Relaxed surfaces of Pd20Te7 (R-3)

Miller indices refer to the conventional cell with roughly a = 11.9 Å, c = 11.3 Å. A slab's termination, or an adsorbate's site, needn't be the most stable one. Unless it was free, the lattice is the bulk crystal's, which may come from another functional.

A (01-12) slab with H added as an adsorbate (1 H, 40 Pd and 14 Te atoms), relaxed in RPBE with the first 27 atoms held:
55
Lattice="7.977 0 0 0 12.1166 0 0 0 23.8529" pbc="T T F"
Te 6.616 0.874 6.106
Pd 2.857 6.676 6.454
Te 5.028 8.465 6.479
Pd 1.077 1.918 6.607
Pd 4.048 1.677 6.679
Pd 0.178 7.469 6.719
Pd 5.75 5.933 6.968
Pd 0.106 10.879 7.031
Te 3.644 4.26 7.173
Pd 2.587 9.4 7.384
Pd 5.13 11.101 7.393
Pd 0.846 4.745 7.456
Pd 6.301 3.175 7.644
Te 2.41 12.042 7.978
Pd 6.648 8.851 8.631
Pd 7.744 0.939 8.83
Pd 4.049 7.416 8.875
Pd 2.324 2.789 9.02
Te 1.279 7.689 9.047
Pd 4.793 1.264 9.334
Pd 7.098 6.058 9.359
Te 7.808 3.474 9.84
Pd 4.586 4.623 9.761
Pd 0.898 10.267 9.801
Pd 3.796 10.196 9.881
Te 6.321 11.164 10.156
Pd 1.8 5.401 10.42
Pd 2.011 0.58 10.706
Te 5.351 7.081 11.12
Pd 7.82 8.011 11.425
Te 3.936 2.579 11.506
Pd 2.78 7.961 11.528
Pd 7.097 1.432 11.669
Pd 7.027 4.906 11.98
Pd 4.631 12.053 12.019
Pd 1.405 3.089 12.152
Te 2.382 10.525 12.309
Pd 7.559 10.733 12.402
Pd 4.19 5.186 12.472
Pd 5.124 9.208 12.772
Te 1.287 6.15 13.281
Pd 5.447 2.917 13.679
Pd 2.953 1.3 13.911
Pd 1.111 8.772 13.923
Pd 6.605 7.065 14.017
Te 0.113 1.841 14.186
Pd 3.588 7.279 14.283
Pd 5.912 0.165 14.451
Pd 2.634 4.182 14.516
Pd 3.557 10.617 14.649
Pd 7.662 4.405 14.67
Pd 0.845 11.5 14.793
H 4.078 0.259 14.87
Te 6.7 9.723 14.9
Te 5.077 5.191 15.219

A (01-12) slab with H added as an adsorbate (1 H, 40 Pd and 14 Te atoms), relaxed in RPBE with the first 27 atoms held:
55
Lattice="7.977 0 0 0 12.1166 0 0 0 23.8529" pbc="T T F"
Te 6.616 0.874 6.106
Pd 2.857 6.676 6.454
Te 5.028 8.465 6.479
Pd 1.077 1.918 6.607
Pd 4.048 1.677 6.679
Pd 0.178 7.469 6.719
Pd 5.75 5.933 6.968
Pd 0.106 10.879 7.031
Te 3.644 4.26 7.173
Pd 2.587 9.4 7.384
Pd 5.13 11.101 7.393
Pd 0.846 4.745 7.456
Pd 6.301 3.175 7.644
Te 2.41 12.042 7.978
Pd 6.648 8.851 8.631
Pd 7.744 0.939 8.83
Pd 4.049 7.416 8.875
Pd 2.324 2.789 9.02
Te 1.279 7.689 9.047
Pd 4.793 1.264 9.334
Pd 7.098 6.058 9.359
Te 7.808 3.474 9.84
Pd 4.586 4.623 9.761
Pd 0.898 10.267 9.801
Pd 3.796 10.196 9.881
Te 6.321 11.164 10.156
Pd 1.8 5.401 10.42
Pd 2.008 0.574 10.742
Te 5.335 7.045 11.129
Pd 7.802 8.01 11.425
Te 3.923 2.552 11.519
Pd 2.768 7.947 11.523
Pd 7.101 1.455 11.676
Pd 6.967 4.898 11.979
Pd 4.638 12.061 12.035
Pd 1.391 3.152 12.14
Te 2.419 10.49 12.329
Pd 4.086 5.164 12.445
Pd 7.601 10.732 12.396
Pd 5.135 9.204 12.737
Te 1.259 6.146 13.283
Pd 5.425 2.941 13.676
Pd 2.904 1.345 13.915
Pd 1.072 8.762 13.909
Pd 6.572 7.069 14.022
Te 0.165 1.89 14.185
Pd 3.572 7.256 14.265
Pd 6.095 0.221 14.36
Pd 2.606 4.198 14.567
Pd 3.746 10.725 14.614
Pd 7.633 4.424 14.681
Pd 0.97 11.518 14.821
Te 6.667 9.769 14.884
Te 5.052 5.19 15.237
H 2.706 12.082 15.179

A (01-12) slab with S added as an adsorbate (40 Pd, 1 S and 14 Te atoms), relaxed in RPBE with the first 27 atoms held:
55
Lattice="7.977 0 0 0 12.1166 0 0 0 23.8529" pbc="T T F"
Te 6.616 0.874 6.106
Pd 2.857 6.676 6.454
Te 5.028 8.465 6.479
Pd 1.077 1.918 6.607
Pd 4.048 1.677 6.679
Pd 0.178 7.469 6.719
Pd 5.75 5.933 6.968
Pd 0.106 10.879 7.031
Te 3.644 4.26 7.173
Pd 2.587 9.4 7.384
Pd 5.13 11.101 7.393
Pd 0.846 4.745 7.456
Pd 6.301 3.175 7.644
Te 2.41 12.042 7.978
Pd 6.648 8.851 8.631
Pd 7.744 0.939 8.83
Pd 4.049 7.416 8.875
Pd 2.324 2.789 9.02
Te 1.279 7.689 9.047
Pd 4.793 1.264 9.334
Pd 7.098 6.058 9.359
Te 7.808 3.474 9.84
Pd 4.586 4.623 9.761
Pd 0.898 10.267 9.801
Pd 3.796 10.196 9.881
Te 6.321 11.164 10.156
Pd 1.8 5.401 10.42
Pd 1.958 0.594 10.751
Te 5.344 7.002 11.112
Pd 7.805 8.051 11.432
Te 3.842 2.575 11.488
Pd 2.777 7.947 11.512
Pd 7.078 1.418 11.619
Pd 6.907 4.859 11.949
Pd 4.595 12.076 12.017
Pd 1.312 3.152 12.229
Te 2.407 10.499 12.312
Pd 4.052 5.148 12.445
Pd 7.555 10.813 12.52
Pd 5.185 9.179 12.614
Te 1.247 6.155 13.277
Pd 5.407 2.91 13.661
Pd 2.903 1.494 13.899
Pd 1.107 8.773 13.935
Pd 6.573 7.04 13.978
Te 7.909 1.754 14.156
Pd 3.579 7.262 14.257
Pd 5.683 0.08 14.542
Pd 2.592 4.276 14.602
Pd 7.63 4.375 14.608
Pd 3.737 10.06 14.775
Pd 1.231 11.551 14.788
Te 6.669 9.657 14.863
Te 5.066 5.179 15.22
S 3.513 0.089 15.628

A (01-12) slab (40 Pd and 14 Te atoms), relaxed in RPBE with the first 27 atoms held:
54
Lattice="7.977 0 0 0 12.1166 0 0 0 23.8529" pbc="T T F"
Te 6.616 0.874 6.106
Pd 2.857 6.676 6.454
Te 5.028 8.465 6.479
Pd 1.077 1.918 6.607
Pd 4.048 1.677 6.679
Pd 0.178 7.469 6.719
Pd 5.75 5.933 6.968
Pd 0.106 10.879 7.031
Te 3.644 4.26 7.173
Pd 2.587 9.4 7.384
Pd 5.13 11.101 7.393
Pd 0.846 4.745 7.456
Pd 6.301 3.175 7.644
Te 2.41 12.042 7.978
Pd 6.648 8.851 8.631
Pd 7.744 0.939 8.83
Pd 4.049 7.416 8.875
Pd 2.324 2.789 9.02
Te 1.279 7.689 9.047
Pd 4.793 1.264 9.334
Pd 7.098 6.058 9.359
Te 7.808 3.474 9.84
Pd 4.586 4.623 9.761
Pd 0.898 10.267 9.801
Pd 3.796 10.196 9.881
Te 6.321 11.164 10.156
Pd 1.8 5.401 10.42
Pd 2.025 0.558 10.728
Te 5.319 7.055 11.142
Pd 7.795 7.996 11.411
Te 3.932 2.548 11.506
Pd 2.756 7.998 11.516
Pd 7.146 1.431 11.695
Pd 6.947 4.874 11.966
Pd 4.66 12.046 12.048
Pd 1.4 3.156 12.126
Pd 4.095 5.14 12.442
Te 2.423 10.546 12.438
Pd 7.57 10.696 12.386
Pd 5.104 9.187 12.768
Te 1.266 6.115 13.261
Pd 5.43 2.901 13.677
Pd 2.954 1.343 13.864
Pd 1.056 8.716 13.896
Pd 6.566 7.035 14.01
Te 0.248 1.853 14.21
Pd 3.562 7.212 14.256
Pd 6.12 0.219 14.377
Pd 2.618 4.162 14.564
Pd 7.642 4.387 14.65
Pd 3.773 10.775 14.659
Pd 1.006 11.461 14.736
Te 6.686 9.747 14.878
Te 5.059 5.157 15.233

A (0001) slab (60 Pd and 21 Te atoms), relaxed in RPBE:
81
Lattice="12.1166 0 0 6.0583 10.4933 0 0 0 25.2941" pbc="T T F"
Pd 2.485 0.459 7.616
Pd 10.477 1.923 7.616
Pd 5.213 8.112 7.616
Pd 7.647 1.281 7.74
Pd 3.344 3.23 7.74
Pd 7.184 5.982 7.74
Pd 6.058 3.498 8.333
Te 13.005 2.503 8.376
Te 7.782 8.473 8.376
Te 15.563 10.011 8.376
Te 4.984 1.083 8.507
Te 8.687 3.774 8.507
Pd 11.301 4.554 8.455
Te 4.504 5.636 8.507
Pd 14.639 7.51 8.455
Pd 10.41 8.922 8.455
Pd 0 0 9.127
Te 12.117 6.996 9.094
Pd 14.119 4.882 9.592
Pd 9.285 6.318 9.592
Pd 12.946 9.787 9.592
Pd 2.92 0.046 10.348
Pd 10.617 2.506 10.348
Pd 4.638 7.942 10.348
Pd 7.463 2.226 10.524
Pd 4.255 2.917 10.524
Pd 6.457 5.35 10.524
Pd 13.493 2.409 11.008
Pd 7.456 8.096 11.008
Pd 15.4 10.481 11.008
Pd 11.409 5.25 11.203
Pd 13.982 7.255 11.203
Pd 10.959 8.481 11.203
Pd 0 0 11.884
Pd 5.291 0.765 12.027
Pd 8.809 4.2 12.027
Pd 4.075 5.529 12.027
Te 13.711 4.789 12.409
Te 9.408 6.718 12.409
Te 13.23 9.48 12.409
Te 6.058 3.498 12.647
Te 2.709 0.278 12.885
Te 10.522 2.207 12.885
Te 4.945 8.009 12.885
Pd 8.041 1.467 13.268
Pd 3.308 2.796 13.268
Pd 6.826 6.231 13.268
Pd 12.117 6.996 13.41
Pd 12.824 1.746 14.091
Pd 7.216 9.007 14.091
Pd 16.309 10.234 14.091
Pd 10.74 4.586 14.286
Pd 14.891 7.008 14.286
Pd 10.719 9.392 14.286
Pd 5.659 1.646 14.771
Pd 7.862 4.078 14.771
Pd 4.654 4.769 14.771
Pd 13.616 4.49 14.946
Pd 9.197 6.95 14.946
Pd 13.537 9.547 14.946
Pd 2.832 0.678 15.702
Pd 10.114 2.114 15.702
Pd 5.229 7.702 15.702
Te 0 0 16.2
Pd 12.117 6.996 16.167
Te 7.612 1.36 16.787
Pd 12.932 2.442 16.839
Te 3.43 3.221 16.787
Te 7.133 5.912 16.787
Pd 7.765 8.566 16.839
Pd 15.653 9.978 16.839
Te 11.229 4.492 16.918
Te 14.728 7.478 16.918
Te 10.393 9.016 16.918
Pd 6.058 3.498 16.961
Pd 4.933 1.013 17.554
Pd 8.773 3.765 17.554
Pd 4.47 5.715 17.554
Pd 13.756 5.073 17.678
Pd 9.632 6.537 17.678
Pd 12.962 9.377 17.678

A (0001) slab with S added as an adsorbate (60 Pd, 1 S and 21 Te atoms), relaxed in RPBE with the first 41 atoms held:
82
Lattice="12.1166 0 0 6.0583 10.4933 0 0 0 25.2941" pbc="T T F"
Pd 2.485 0.459 6.366
Pd 10.477 1.923 6.366
Pd 5.213 8.112 6.366
Pd 7.647 1.281 6.49
Pd 3.344 3.23 6.49
Pd 7.184 5.982 6.49
Te 13.005 2.503 7.126
Pd 6.058 3.498 7.083
Te 7.782 8.473 7.126
Te 15.563 10.011 7.126
Pd 11.301 4.554 7.205
Pd 14.639 7.51 7.205
Pd 10.41 8.922 7.205
Te 4.984 1.083 7.257
Te 8.687 3.774 7.257
Te 4.504 5.636 7.257
Te 12.117 6.996 7.844
Pd 0 0 7.877
Pd 14.119 4.882 8.342
Pd 9.285 6.318 8.342
Pd 12.946 9.787 8.342
Pd 2.92 0.046 9.098
Pd 10.617 2.506 9.098
Pd 4.638 7.942 9.098
Pd 7.463 2.226 9.274
Pd 4.255 2.917 9.274
Pd 6.457 5.35 9.274
Pd 13.493 2.409 9.758
Pd 7.456 8.096 9.758
Pd 15.4 10.481 9.758
Pd 11.409 5.25 9.953
Pd 13.982 7.255 9.953
Pd 10.959 8.481 9.953
Pd 0 0 10.634
Pd 5.291 0.765 10.777
Pd 8.809 4.2 10.777
Pd 4.075 5.529 10.777
Te 13.711 4.789 11.159
Te 9.408 6.718 11.159
Te 13.23 9.48 11.159
Te 6.058 3.498 11.397
Te 10.476 2.057 11.599
Te 5.136 8.058 11.606
Te 2.544 0.266 11.677
Pd 3.463 2.78 11.868
Pd 7.828 1.549 12.127
Pd 6.97 6.314 12.079
Pd 12.101 7.067 12.272
Pd 15.874 10.078 12.555
Pd 12.958 2.351 12.726
Pd 10.771 4.34 12.894
Pd 14.962 7.077 12.917
Pd 10.615 9.494 13.07
Pd 6.44 10.07 13.388
Pd 4.9 4.882 13.502
Pd 7.718 4.063 13.557
Pd 9.588 6.746 13.727
Pd 5.404 1.794 13.777
Pd 13.371 9.548 13.819
Pd 13.218 5.057 14.084
Pd 10.725 1.697 14.342
Pd 5.329 7.658 14.316
Te 3.096 3.24 14.498
Pd 2.688 0.616 14.63
Te 8.141 1.685 14.917
Pd 12.258 7.427 15.174
Pd 7.857 8.492 15.27
Pd 15.739 9.831 15.382
Te 7.482 5.891 15.454
Te 14.977 7.32 15.55
Pd 9.656 4.006 15.564
Pd 12.907 2.595 15.723
Te 10.383 9.245 15.75
Te 0.119 -0.001 16.017
Pd 6.272 0.391 16.153
Pd 6.503 3.453 16.194
Pd 4.984 5.77 16.315
Pd 9.834 6.708 16.474
Pd 4.049 2.04 16.626
Te 11.89 4.975 16.554
Pd 14.652 4.662 16.772
S 4.666 3.94 17.77

A (0001) slab with S added as an adsorbate (60 Pd, 1 S and 21 Te atoms), relaxed in RPBE with the first 41 atoms held:
82
Lattice="12.1166 0 0 6.0583 10.4933 0 0 0 25.2941" pbc="T T F"
Pd 2.485 0.459 6.366
Pd 10.477 1.923 6.366
Pd 5.213 8.112 6.366
Pd 7.647 1.281 6.49
Pd 3.344 3.23 6.49
Pd 7.184 5.982 6.49
Te 13.005 2.503 7.126
Pd 6.058 3.498 7.083
Te 7.782 8.473 7.126
Te 15.563 10.011 7.126
Pd 11.301 4.554 7.205
Pd 14.639 7.51 7.205
Pd 10.41 8.922 7.205
Te 4.984 1.083 7.257
Te 8.687 3.774 7.257
Te 4.504 5.636 7.257
Te 12.117 6.996 7.844
Pd 0 0 7.877
Pd 14.119 4.882 8.342
Pd 9.285 6.318 8.342
Pd 12.946 9.787 8.342
Pd 2.92 0.046 9.098
Pd 10.617 2.506 9.098
Pd 4.638 7.942 9.098
Pd 7.463 2.226 9.274
Pd 4.255 2.917 9.274
Pd 6.457 5.35 9.274
Pd 13.493 2.409 9.758
Pd 7.456 8.096 9.758
Pd 15.4 10.481 9.758
Pd 11.409 5.25 9.953
Pd 13.982 7.255 9.953
Pd 10.959 8.481 9.953
Pd 0 0 10.634
Pd 5.291 0.765 10.777
Pd 8.809 4.2 10.777
Pd 4.075 5.529 10.777
Te 13.711 4.789 11.159
Te 9.408 6.718 11.159
Te 13.23 9.48 11.159
Te 6.058 3.498 11.397
Te 2.421 0.42 11.595
Te 10.55 2.256 11.646
Te 4.869 8.152 11.631
Pd 7.948 1.497 11.997
Pd 3.345 2.78 12.004
Pd 6.777 6.241 11.955
Pd 12.208 7.163 12.336
Pd 10.073 9.113 12.485
Pd 16.214 10.415 12.849
Pd 10.807 4.78 12.91
Pd 15.071 6.889 12.98
Pd 7.037 8.997 12.962
Pd 12.722 1.545 13.265
Pd 7.805 3.972 13.508
Pd 5.652 0.843 13.594
Pd 4.822 4.58 13.551
Pd 13.856 4.347 13.715
Pd 13.705 9.246 13.741
Pd 8.895 6.766 13.861
Pd 10.183 2.453 14.349
Pd 2.934 0.367 14.424
Te 6.319 6.521 14.705
Pd 11.025 8.329 14.823
Pd 16.756 8.552 14.866
Pd 13.044 6.649 15.033
Te 7.264 2.14 15.366
Te 11.633 4.45 15.479
Te 11.88 0.473 15.603
Pd 3.606 5.971 15.649
Pd 9.144 0.301 15.652
Pd 7.459 8.823 15.721
Pd 1.633 2.576 15.792
Pd 4.619 1.971 15.963
Pd 9.003 4.264 16.102
Pd 12.484 10.162 16.194
Pd 6.091 4.454 16.415
Te 14.496 8.349 16.416
Pd 9.355 7.057 16.598
Te 9.856 9.775 16.694
Te 3.432 3.908 17.199
S 7.873 5.622 17.591

A (0001) slab (60 Pd and 21 Te atoms), relaxed in RPBE with the first 41 atoms held:
81
Lattice="12.1166 0 0 6.0583 10.4933 0 0 0 25.2941" pbc="T T F"
Pd 2.485 0.459 6.366
Pd 10.477 1.923 6.366
Pd 5.213 8.112 6.366
Pd 7.647 1.281 6.49
Pd 3.344 3.23 6.49
Pd 7.184 5.982 6.49
Te 13.005 2.503 7.126
Pd 6.058 3.498 7.083
Te 7.782 8.473 7.126
Te 15.563 10.011 7.126
Pd 11.301 4.554 7.205
Pd 14.639 7.51 7.205
Pd 10.41 8.922 7.205
Te 4.984 1.083 7.257
Te 8.687 3.774 7.257
Te 4.504 5.636 7.257
Te 12.117 6.996 7.844
Pd 0 0 7.877
Pd 14.119 4.882 8.342
Pd 9.285 6.318 8.342
Pd 12.946 9.787 8.342
Pd 2.92 0.046 9.098
Pd 10.617 2.506 9.098
Pd 4.638 7.942 9.098
Pd 7.463 2.226 9.274
Pd 4.255 2.917 9.274
Pd 6.457 5.35 9.274
Pd 13.493 2.409 9.758
Pd 7.456 8.096 9.758
Pd 15.4 10.481 9.758
Pd 11.409 5.25 9.953
Pd 13.982 7.255 9.953
Pd 10.959 8.481 9.953
Pd 0 0 10.634
Pd 5.291 0.765 10.777
Pd 8.809 4.2 10.777
Pd 4.075 5.529 10.777
Te 13.711 4.789 11.159
Te 9.408 6.718 11.159
Te 13.23 9.48 11.159
Te 6.058 3.498 11.397
Te 10.434 2.018 11.604
Te 5.109 8.087 11.63
Te 2.554 0.247 11.682
Pd 3.333 2.812 11.894
Pd 6.911 6.303 12.001
Pd 7.853 1.619 12.238
Pd 12.231 6.947 12.306
Pd 15.608 9.938 12.577
Pd 12.893 2.051 12.703
Pd 10.645 9.343 12.865
Pd 10.993 4.234 12.978
Pd 15.046 7.035 13.002
Pd 6.341 9.867 13.399
Pd 5.315 1.65 13.506
Pd 7.924 4.237 13.475
Pd 4.856 4.718 13.46
Pd 9.687 6.589 13.705
Pd 13.833 4.589 13.755
Pd 13.243 9.141 14.231
Pd 10.617 1.58 14.292
Pd 5.423 7.388 14.371
Pd 2.78 0.474 14.56
Te 8.023 1.191 15.01
Te 3.545 2.959 15.108
Pd 12.319 6.47 15.177
Pd 8.017 8.328 15.164
Te 10.693 8.693 15.443
Pd 15.947 9.633 15.365
Pd 12.935 2.445 15.531
Te 7.345 5.765 15.579
Te 14.965 7.202 15.637
Pd 6.484 3.211 15.705
Pd 9.432 3.646 15.69
Te 6.375 10.335 16.001
Pd 5.538 0.569 16.059
Pd 4.776 5.392 16.265
Pd 9.789 6.344 16.473
Pd 14.241 4.756 16.626
Te 11.628 4.406 16.844
Pd 4.36 2.843 17.479
